Sc2HfZrTi4Sb4 (Amm2)

Sc2HfZrTi4Sb4 was derived from ScHfTi2Sb2 (I4mm; itself a constructed crystal) by replacing 50% of the Hf by Zr in an ordered pattern.

We optimised the atoms and lattice with plane-wave r2SCAN in our DFT code, keeping the symmetry. For comparison we relaxed it with the hybrid HSE06 (our DFT code) and PBEsol (our DFT code).

Computing times, on virtual CPUs of a shared AMD EPYC server
Method | k-points | One run
r2SCAN (our DFT code) | 6×6×6 | 2.8 min on 1 CPU
PBEsol (our DFT code) | 6×6×6 | 98 s on 1 CPU
MS0 (VASP) | 6×6×6 | not given
r2SCAN+SOC (our DFT code) | 6×6×6 | 2.1 min on 6 CPUs
HSE06 (our DFT code) | 6×6×6 | 87 s on 12 CPUs
PBEsol+DMFT (w2dynamics) | 6×6×6 | not given
One run is the wall time to compute the 12-atom cell from scratch, at fixed geometry with those k-points, plus any analysis of its bands, orbitals and charges, which differs between methods. DMFT's k-points and times are for primitive cells, which can have fewer atoms, and one run covers its bands and all the iterations of its loop.

HSE06 tends to make a metal's bands too wide and its moments too large, so a GGA is often nearer to measurement. The density of states is a broadened average over interpolated bands, and can be 20% or more from the value at the Fermi level itself.

The crystal is orthorhombic (Amm2). Its primitive cell in fractional coordinates:
a, b, c = 5.647, 5.647, 8.245 Å; α, β, γ = 69.97°, 90°, 90°
Sc 0 0.0006 0.9989
Sc 0.5 0.5005 0.999
Ti 0.7493 0.0719 0.3568
Ti 0.2507 0.5713 0.3568
Ti 0.7493 0.5713 0.3568
Ti 0.2507 0.0719 0.3568
Sb 0.5 0.9549 0.0901
Sb 0 0.4537 0.0926
Sb 0.5 0.6904 0.6193
Sb 0 0.1905 0.6191
Zr 0 0.6449 0.7102
Hf 0.5 0.1468 0.7065

Formation energy (eV/atom): r2SCAN gives −0.733, HSE06 gives −0.751, PBEsol gives −0.700
Volume per atom (Å³): r2SCAN gives 20.59, HSE06 gives 20.37, PBEsol gives 19.97
Bulk modulus (GPa): PBEsol gives 114
Density of states within 0.4 eV of E_F (states/eV per atom): r2SCAN gives 0.79, HSE06 gives 0.57, PBEsol gives 0.83
Shear modulus (GPa): PBEsol gives 54
Debye temperature from elasticity (K): PBEsol gives 336

It has no band gap in r2SCAN, and the states at the Fermi level are mainly Ti d. It has none in HSE06 either. Dynamical mean-field theory (PBEsol+DMFT in w2dynamics; U = 3.7 eV and J = 0.57 eV on Ti d; a static U of 2 eV on Sb p) describes the paramagnet at 600 K. Such results depend on U and J, and some true Mott insulators stay metals. The paramagnet is a Fermi liquid. It has a mass enhancement of 1.3 and no large unscreened d moment.

At 0 K, PBEsol finds no imaginary vibration at the zone centre, though HSE06 finds it unstable, with imaginary vibration at the zone centre (down to 30i cm⁻¹).